Relaxed crystal structures

CaY2Zr2C3 (P63/mmc), relaxed in r2SCAN:
{"group": "P6_3/mmc", "cell": {"a": 3.461, "c": 29.905}, "sites": [["Zr", "4f", "1/3", "2/3", 0.0438], ["Y", "4e", 0, 0, 0.134], ["Ca", "2c", "1/3", "2/3", 0.25], ["C", "2a", 0, 0, 0], ["C", "4f", "2/3", "1/3", 0.0909]]}

Y2ZrC2 (P-3m1), relaxed in r2SCAN:
{"group": "P-3m1", "cell": {"a": 3.484, "c": 8.908}, "sites": [["Zr", "1a", 0, 0, 0], ["C", "2d", "1/3", "2/3", 0.1532], ["Y", "2d", "2/3", "1/3", 0.3011]]}

BaSc6Zr3C6 (C2/m), relaxed in r2SCAN:
{"group": "C2/m", "cell": {"a": 5.767, "b": 9.981, "c": 12.494, "beta": 95.36}, "sites": [["Ba", "2a", 0, 0, 0], ["Sc", "4i", 0.2073, 0, 0.7041], ["Sc", "8j", 0.2085, 0.3325, 0.7053], ["Zr", "2d", 0, 0.5, 0.5], ["Zr", "4h", 0, 0.1665, 0.5], ["C", "4i", 0.1448, 0, 0.3866], ["C", "8j", 0.1431, 0.3333, 0.3861]]}

Ba4Sc14Zr7C14 (P-3), relaxed in r2SCAN:
{"group": "P-3", "cell": {"a": 8.828, "c": 12.371}, "sites": [["Zr", "1a", 0, 0, 0], ["Zr", "6g", 0.2856, 0.8573, -0.0008], ["C", "2d", "1/3", "2/3", 0.1121], ["C", "6g", 0.19, 0.238, 0.1138], ["C", "6g", 0.4763, 0.0946, 0.1155], ["Sc", "2d", "2/3", "1/3", 0.2074], ["Sc", "6g", 0.8091, 0.7611, 0.2064], ["Sc", "6g", 0.5245, 0.9016, 0.2048], ["Ba", "1b", 0, 0, 0.5], ["Ba", "3f", 0.5, 0, 0.5]]}

BaSc2Zr2C3 (P21/m), relaxed in r2SCAN:
{"group": "P2_1/m", "cell": {"a": 5.771, "b": 6.671, "c": 18.911, "beta": 98.23}, "sites": [["C", "2a", 0, 0, 0], ["C", "2e", 0.5, 0.25, 0], ["Zr", "2e", 0.2, 0.25, 0.0715], ["Zr", "2e", 0.7998, 0.25, 0.9289], ["Zr", "4f", 0.7, -0.0001, 0.0713], ["C", "2e", 0.9043, 0.25, 0.1496], ["C", "2e", 0.0971, 0.25, 0.852], ["C", "4f", 0.4028, 0, 0.1484], ["Sc", "2e", 0.5951, 0.25, 0.2085], ["Sc", "2e", 0.3996, 0.25, 0.7914], ["Sc", "4f", 0.0978, -0.003, 0.2088], ["Ba", "2e", 0.9503, 0.25, 0.4011], ["Ba", "2e", 0.5421, 0.25, 0.5998]]}

BaSc2Zr2C3 (P21/m), relaxed in PBEsol:
{"group": "P2_1/m", "cell": {"a": 5.718, "b": 6.609, "c": 18.382, "beta": 98.59}, "sites": [["C", "2a", 0, 0, 0], ["C", "2e", 0.4997, 0.25, 0], ["Zr", "2e", 0.2013, 0.25, 0.0727], ["Zr", "2e", 0.7984, 0.25, 0.9275], ["Zr", "4f", 0.7014, -0.0001, 0.0725], ["C", "2e", 0.9068, 0.25, 0.1532], ["C", "2e", 0.0937, 0.25, 0.8488], ["C", "4f", 0.4061, -0.0005, 0.1517], ["Sc", "2e", 0.5964, 0.25, 0.2129], ["Sc", "2e", 0.3931, 0.25, 0.7875], ["Sc", "4f", 0.1026, -0.0015, 0.2131], ["Ba", "2e", 0.9544, 0.25, 0.4039], ["Ba", "2e", 0.5471, 0.25, 0.5942]]}

BaSc4Zr2GeC4 (P21/m), relaxed in r2SCAN:
{"group": "P2_1/m", "cell": {"a": 5.783, "b": 6.639, "c": 13.204, "beta": 102.88}, "sites": [["Zr", "2a", 0, 0, 0], ["Zr", "2e", 0.499, 0.25, -0.0021], ["C", "2e", 0.8905, 0.25, 0.109], ["C", "2e", 0.108, 0.25, 0.8872], ["C", "4f", 0.3866, -0.0019, 0.1079], ["Sc", "2e", 0.276, 0.25, 0.1981], ["Sc", "2e", 0.7319, 0.25, 0.8026], ["Sc", "4f", 0.763, 0.0081, 0.1997], ["Ge", "2e", 0.678, 0.25, 0.3692], ["Ba", "2e", 0.2503, 0.25, 0.5086]]}

BaSc2Zr3C5 (C2/m), relaxed in r2SCAN:
{"group": "C2/m", "cell": {"a": 6.603, "b": 6.609, "c": 19.085, "beta": 98.26}, "sites": [["C", "2a", 0, 0, 0], ["C", "2b", 0, 0.5, 0], ["Zr", "4e", 0.25, 0.25, 0], ["Zr", "4i", 0.0522, 0, 0.125], ["Zr", "4i", 0.552, 0, 0.1253], ["C", "8j", 0.3019, 0.2503, 0.1249], ["C", "4i", 0.1079, 0, 0.2584], ["C", "4i", 0.5999, 0, 0.2501], ["Sc", "8j", 0.3526, 0.2519, 0.2456], ["Ba", "4i", 0.2211, 0, 0.3965]]}

Ba2Sc8Mg7Zr16C19 (P-3m1), relaxed in r2SCAN:
{"group": "P-3m1", "cell": {"a": 6.682, "c": 23.765}, "sites": [["C", "3e", 0.5, 0, 0], ["Zr", "2d", "1/3", "2/3", 0.0562], ["Zr", "6i", 0.8285, 0.1715, 0.0586], ["C", "2d", "2/3", "1/3", 0.113], ["C", "6i", 0.1656, 0.8344, 0.1145], ["Zr", "2c", 0, 0, 0.1692], ["Zr", "6i", 0.4992, 0.5008, 0.1704], ["C", "2d", "1/3", "2/3", 0.2312], ["C", "6i", 0.8328, 0.1672, 0.2308], ["Sc", "2d", "2/3", "1/3", 0.2782], ["Sc", "6i", 0.1664, 0.8336, 0.2779], ["Mg", "6i", 0.8332, 0.1668, 0.3927], ["Ba", "2d", "1/3", "2/3", 0.4574], ["Mg", "1b", 0, 0, 0.5]]}

Ba2Sc8Mg6Zr8PdC11 (R-3m), relaxed in r2SCAN:
{"group": "R-3m", "cell": {"a": 6.701, "c": 52.292}, "sites": [["C", "9e", 0.5, 0, 0], ["Zr", "6c", 0, 0, 0.3584], ["Zr", "18h", 0.8287, 0.1713, 0.0262], ["C", "6c", 0, 0, 0.2813], ["C", "18h", 0.1653, 0.8347, 0.0528], ["Sc", "6c", 0, 0, 0.0748], ["Sc", "18h", 0.4993, 0.5007, 0.0743], ["Mg", "18h", 0.1753, 0.8247, 0.1262], ["Ba", "6c", 0, 0, 0.1847], ["Pd", "3b", 0, 0, 0.5]]}

Ba2Sc10Mg6Zr14SiC19 (P-3m1), relaxed in r2SCAN:
{"group": "P-3m1", "cell": {"a": 6.684, "c": 23.142}, "sites": [["C", "3e", 0.5, 0, 0], ["Sc", "2d", "1/3", "2/3", 0.0578], ["Zr", "6i", 0.8279, 0.1721, 0.0592], ["C", "2d", "2/3", "1/3", 0.1157], ["C", "6i", 0.1646, 0.8354, 0.1177], ["Zr", "2c", 0, 0, 0.1725], ["Zr", "6i", 0.4988, 0.5012, 0.174], ["C", "2d", "1/3", "2/3", 0.2367], ["C", "6i", 0.832, 0.168, 0.237], ["Sc", "2d", "2/3", "1/3", 0.2855], ["Sc", "6i", 0.1659, 0.8341, 0.2841], ["Mg", "6i", 0.8421, 0.1579, 0.4005], ["Ba", "2d", "1/3", "2/3", 0.4598], ["Si", "1b", 0, 0, 0.5]]}

Ba2Sc8Mg7Zr16C19 (R-3m), relaxed in r2SCAN:
{"group": "R-3m", "cell": {"a": 6.676, "c": 71.892}, "sites": [["C", "9e", 0.5, 0, 0], ["Zr", "6c", 0, 0, 0.3519], ["Zr", "18h", 0.8286, 0.1714, 0.0194], ["C", "6c", 0, 0, 0.296], ["C", "18h", 0.1655, 0.8345, 0.0379], ["Zr", "6c", 0, 0, 0.0561], ["Zr", "18h", 0.499, 0.501, 0.0564], ["C", "6c", 0, 0, 0.4094], ["C", "18h", 0.8331, 0.1669, 0.0764], ["Sc", "6c", 0, 0, 0.2411], ["Sc", "18h", 0.1673, 0.8327, 0.092], ["Mg", "18h", 0.4987, 0.5013, 0.1309], ["Ba", "6c", 0, 0, 0.1531], ["Mg", "3b", 0, 0, 0.5]]}

Ba2Sc8Mg7Zr16C19 (P3m1), relaxed in r2SCAN:
{"group": "P3m1", "cell": {"a": 6.669, "c": 24.898}, "sites": [["C", "3d", 0.5, 0.5, 0], ["Zr", "1b", "1/3", "2/3", 0.0536], ["Zr", "3d", 0.8286, 0.1714, 0.056], ["C", "1c", "2/3", "1/3", 0.108], ["C", "3d", 0.1656, 0.8344, 0.1094], ["Zr", "1a", 0, 0, 0.1618], ["Zr", "3d", 0.4989, 0.5011, 0.1627], ["C", "1b", "1/3", "2/3", 0.2204], ["C", "3d", 0.8334, 0.1666, 0.2208], ["Sc", "1c", "2/3", "1/3", 0.2646], ["Sc", "3d", 0.1671, 0.8329, 0.2658], ["Mg", "3d", 0.8249, 0.1751, 0.3759], ["Mg", "1b", "1/3", "2/3", 0.3858], ["Ba", "1a", 0, 0, 0.4955], ["Ba", "1c", "2/3", "1/3", 0.5599], ["Mg", "3d", 0.1693, 0.8307, 0.6252], ["Sc", "1b", "1/3", "2/3", 0.7347], ["Sc", "3d", 0.8337, 0.1663, 0.7343], ["C", "1c", "2/3", "1/3", 0.7788], ["C", "3d", 0.1669, 0.8331, 0.7795], ["Zr", "1a", 0, 0, 0.8383], ["Zr", "3d", 0.5008, 0.4992, 0.8372], ["C", "1b", "1/3", "2/3", 0.892], ["C", "3d", 0.8344, 0.1656, 0.8906], ["Zr", "1c", "2/3", "1/3", 0.9463], ["Zr", "3d", 0.1714, 0.8286, 0.944]]}
